Relaxed structures: NaIrS2

In NaIrS2, a fraction x of the S atoms was replaced by Se. Every composition used one cell of 12 atoms with 6 of these sites, and the atoms and the lattice relaxed.

NaIrS2 (R-3m), relaxed in r2SCAN+SOC (our DFT code):
{"group": "R-3m", "cell": {"a": 3.646, "c": 18.546}, "sites": [["Ir", "3b", 0, 0, 0.5], ["Na", "3a", 0, 0, 0], ["S", "6c", 0, 0, 0.2295]]}

NaIrS2 (R-3m), relaxed in HISS+SOC (our DFT code):
{"group": "R-3m", "cell": {"a": 3.617, "c": 18.743}, "sites": [["Ir", "3b", 0, 0, 0.5], ["Na", "3a", 0, 0, 0], ["S", "6c", 0, 0, 0.2289]]}

Na3Ir3SeS5 (Cm), relaxed in PBEsol (our DFT code):
{"group": "Cm", "cell": {"a": 6.351, "b": 11.001, "c": 6.532, "beta": 108.97}, "sites": [["Ir", "2a", 0.4966, 0, 0.5043], ["Ir", "4b", 0.0041, 0.169, 0.5054], ["Na", "2a", 0.0121, 0, 0.9962], ["Na", "4b", 0.4907, 0.1729, 0.9907], ["S", "2a", 0.2265, 0, 0.6856], ["S", "4b", 0.2296, 0.3356, 0.6856], ["S", "4b", 0.2743, 0.167, 0.3239], ["Se", "2a", 0.2674, 0.5, 0.3026]]}

Na3Ir3SeS5 (Cm), relaxed in r2SCAN (our DFT code):
{"group": "Cm", "cell": {"a": 6.36, "b": 11.016, "c": 6.585, "beta": 108.82}, "sites": [["Ir", "2a", 0.0032, 0.5, 0.4959], ["Ir", "4b", 0.4962, 0.3311, 0.4951], ["Na", "2a", 0.489, 0.5, 0.004], ["Na", "4b", 0.0087, 0.3275, 0.0087], ["S", "2a", 0.2719, 0.5, 0.3104], ["S", "4b", 0.2271, 0.333, 0.6805], ["S", "4b", 0.2692, 0.1647, 0.3104], ["Se", "2a", 0.2336, 0, 0.7004]]}

Na3Ir3SeS5 (Cm), relaxed in r2SCAN+SOC (our DFT code):
{"group": "Cm", "cell": {"a": 6.362, "b": 11.02, "c": 6.595, "beta": 108.8}, "sites": [["Ir", "2a", 0.0032, 0.5, 0.4959], ["Ir", "4b", 0.4962, 0.3311, 0.4951], ["Na", "2a", 0.4891, 0.5, 0.004], ["Na", "4b", 0.0086, 0.3276, 0.0086], ["S", "2a", 0.2718, 0.5, 0.3101], ["S", "4b", 0.2272, 0.333, 0.6809], ["S", "4b", 0.2691, 0.1647, 0.3101], ["Se", "2a", 0.2337, 0, 0.7007]]}

NaIrSeS (Cm), relaxed in HSE06 (our DFT code):
{"group": "Cm", "cell": {"a": 6.428, "b": 3.711, "c": 6.758, "beta": 108.46}, "sites": [["Ir", "2a", 0.4954, 0, 0.4862], ["Na", "2a", 0.0076, 0, 0.0226], ["S", "2a", 0.2699, 0.5, 0.3096], ["Se", "2a", 0.2271, 0, 0.6815]]}

NaIrSeS (started in Cm), relaxed in PBEsol (our DFT code):
{"group": "R3m", "cell": {"a": 3.721, "c": 18.936}, "sites": [["Ir", "3a", 0, 0, 0.4948], ["Na", "3a", 0, 0, 0.008], ["S", "3a", 0, 0, 0.7703], ["Se", "3a", 0, 0, 0.2269]]}

NaIrSeS (started in Cm), relaxed in r2SCAN (our DFT code):
{"group": "R3m", "cell": {"a": 3.726, "c": 19.079}, "sites": [["Ir", "3a", 0, 0, 0.4954], ["Na", "3a", 0, 0, 0.0076], ["S", "3a", 0, 0, 0.769], ["Se", "3a", 0, 0, 0.2283]]}

NaIrSeS (Cm), relaxed in SCAN+rVV10 (VASP):
{"group": "Cm", "cell": {"a": 6.411, "b": 3.702, "c": 6.603, "beta": 108.77}, "sites": [["Ir", "2a", 0.4955, 0, 0.4865], ["Na", "2a", 0.0073, 0, 0.0222], ["S", "2a", 0.2691, 0.5, 0.3061], ["Se", "2a", 0.228, 0, 0.6851]]}

NaIrSeS (started in Cm), relaxed in r2SCAN+SOC (our DFT code):
{"group": "R3m", "cell": {"a": 3.728, "c": 19.115}, "sites": [["Ir", "3a", 0, 0, 0.5047], ["Na", "3a", 0, 0, 0.9926], ["S", "3a", 0, 0, 0.2311], ["Se", "3a", 0, 0, 0.7716]]}

NaIrSeS (started in Cm), relaxed in HISS+SOC (our DFT code):
{"group": "R3m", "cell": {"a": 3.697, "c": 19.327}, "sites": [["Ir", "3a", 0, 0, 0.4956], ["Na", "3a", 0, 0, 0.0072], ["S", "3a", 0, 0, 0.7696], ["Se", "3a", 0, 0, 0.2278]]}

Na3Ir3Se5S (Cm), relaxed in PBEsol (our DFT code):
{"group": "Cm", "cell": {"a": 6.543, "b": 11.334, "c": 6.771, "beta": 108.83}, "sites": [["Ir", "2a", 0.4964, 0, 0.505], ["Ir", "4b", 0.0047, 0.164, 0.5057], ["Na", "2a", 0.012, 0, 0.9954], ["Na", "4b", 0.4891, 0.1596, 0.9892], ["S", "2a", 0.2248, 0, 0.674], ["Se", "2a", 0.2692, 0.5, 0.3162], ["Se", "4b", 0.2316, 0.3337, 0.6938], ["Se", "4b", 0.2734, 0.169, 0.3161]]}

Na3Ir3Se5S (Cm), relaxed in r2SCAN (our DFT code):
{"group": "Cm", "cell": {"a": 6.55, "b": 11.345, "c": 6.823, "beta": 108.7}, "sites": [["Ir", "2a", 0.0034, 0.5, 0.4954], ["Ir", "4b", 0.4958, 0.3358, 0.495], ["Na", "2a", 0.489, 0.5, 0.0048], ["Na", "4b", 0.0099, 0.3399, 0.0097], ["S", "2a", 0.2737, 0.5, 0.3213], ["Se", "2a", 0.2318, 0, 0.6878], ["Se", "4b", 0.2281, 0.3314, 0.6879], ["Se", "4b", 0.2673, 0.1664, 0.3029]]}

Na3Ir3Se5S (Cm), relaxed in r2SCAN+SOC (our DFT code):
{"group": "Cm", "cell": {"a": 6.552, "b": 11.35, "c": 6.836, "beta": 108.67}, "sites": [["Ir", "2a", 0.0034, 0.5, 0.4954], ["Ir", "4b", 0.4958, 0.3358, 0.495], ["Na", "2a", 0.4892, 0.5, 0.0047], ["Na", "4b", 0.0097, 0.3398, 0.0096], ["S", "2a", 0.2736, 0.5, 0.3209], ["Se", "2a", 0.2319, 0, 0.6881], ["Se", "4b", 0.2282, 0.3314, 0.6882], ["Se", "4b", 0.2673, 0.1664, 0.3026]]}

NaIrSe2 (R-3m), relaxed in HSE06 (our DFT code):
{"group": "R-3m", "cell": {"a": 3.793, "c": 19.744}, "sites": [["Ir", "3b", 0, 0, 0.5], ["Na", "3a", 0, 0, 0], ["Se", "6c", 0, 0, 0.2288]]}

NaIrSe2 (R-3m), relaxed in r2SCAN (our DFT code):
{"group": "R-3m", "cell": {"a": 3.809, "c": 19.565}, "sites": [["Ir", "3b", 0, 0, 0.5], ["Na", "3a", 0, 0, 0], ["Se", "6c", 0, 0, 0.2299]]}

NaIrSe2 (R-3m), relaxed in r2SCAN+SOC (our DFT code):
{"group": "R-3m", "cell": {"a": 3.811, "c": 19.606}, "sites": [["Ir", "3b", 0, 0, 0.5], ["Na", "3a", 0, 0, 0], ["Se", "6c", 0, 0, 0.23]]}

NaIrSe2 (R-3m), relaxed in HISS+SOC (our DFT code):
{"group": "R-3m", "cell": {"a": 3.778, "c": 19.85}, "sites": [["Ir", "3b", 0, 0, 0.5], ["Na", "3a", 0, 0, 0], ["Se", "6c", 0, 0, 0.2292]]}
